Relaxed structures from a DFT study of the aqueous cleavage of the Ga-O bond of Ga(OH)F(H2O)-OGa(OH)2(H2O) (a cluster model of Ga2O3) by water; 3 further explicit waters, hydrolysis

They can include metastable forms and fragments. Learned potentials proposed many of the starting structures.

The reactants' complex (1 F, 2 Ga, 15 H and 10 O atoms, singlet), relaxed in B3LYP-D4 in a continuum of water:
28
pbc="F F F"
O 1.424 1.31 1.945
Ga 1.234 -0.259 1.001
O 2.129 -1.784 1.447
O 1.709 0.304 -0.775
O -0.595 -0.743 0.892
Ga -1.462 -1.582 -0.572
O -1.947 -0.224 -1.716
O -0.357 -2.842 -1.335
F -2.936 -2.358 0.176
O -0.195 1.824 -1.596
O 1.823 -1.724 -2.384
O -0.473 2.933 0.945
O -2.241 1.07 1.837
H 1.332 1.182 2.901
H 3.079 -1.628 1.554
H 0.999 0.937 -1.162
H 1.81 -0.47 -1.426
H -2.181 -0.539 -2.602
H -0.155 -3.57 -0.728
H -1.208 -0.067 1.322
H -0.389 2.311 -0.763
H -0.901 1.128 -1.673
H 2.596 -2.283 -2.215
H 1.042 -2.225 -2.012
H 0.292 2.456 1.369
H -0.382 3.869 1.177
H -2.316 1.097 2.803
H -1.727 1.878 1.591

The products' complex (1 F, 2 Ga, 15 H and 10 O atoms, singlet), relaxed in B3LYP-D4 in a continuum of water:
28
pbc="F F F"
O -1.161 1.683 2.08
Ga -0.648 -0.069 1.8
O -0.667 -1.22 3.233
O 1.247 -0.068 1.384
O -1.574 -0.613 0.284
Ga 0.648 0.937 -2.12
O 0.753 -0.786 -2.745
O -1.158 1.104 -1.518
F 0.793 2.204 -3.417
O -0.101 -2.606 -0.977
O -1.429 3.236 -0.055
O 1.947 -2.523 0.8
O 1.827 1.282 -0.736
H -0.784 2.063 2.888
H -1.571 -1.417 3.52
H 1.491 0.491 0.565
H 1.58 -1.005 1.204
H 1.64 -1.011 -3.064
H -1.317 1.985 -1.04
H -1.38 0.375 -0.799
H 0.216 -1.985 -1.692
H -0.429 -3.397 -1.428
H -1.347 2.73 0.804
H -1.177 -1.429 -0.095
H 1.21 -2.703 0.161
H 1.796 -3.125 1.544
H -2.31 3.638 -0.04
H 1.904 2.229 -0.541
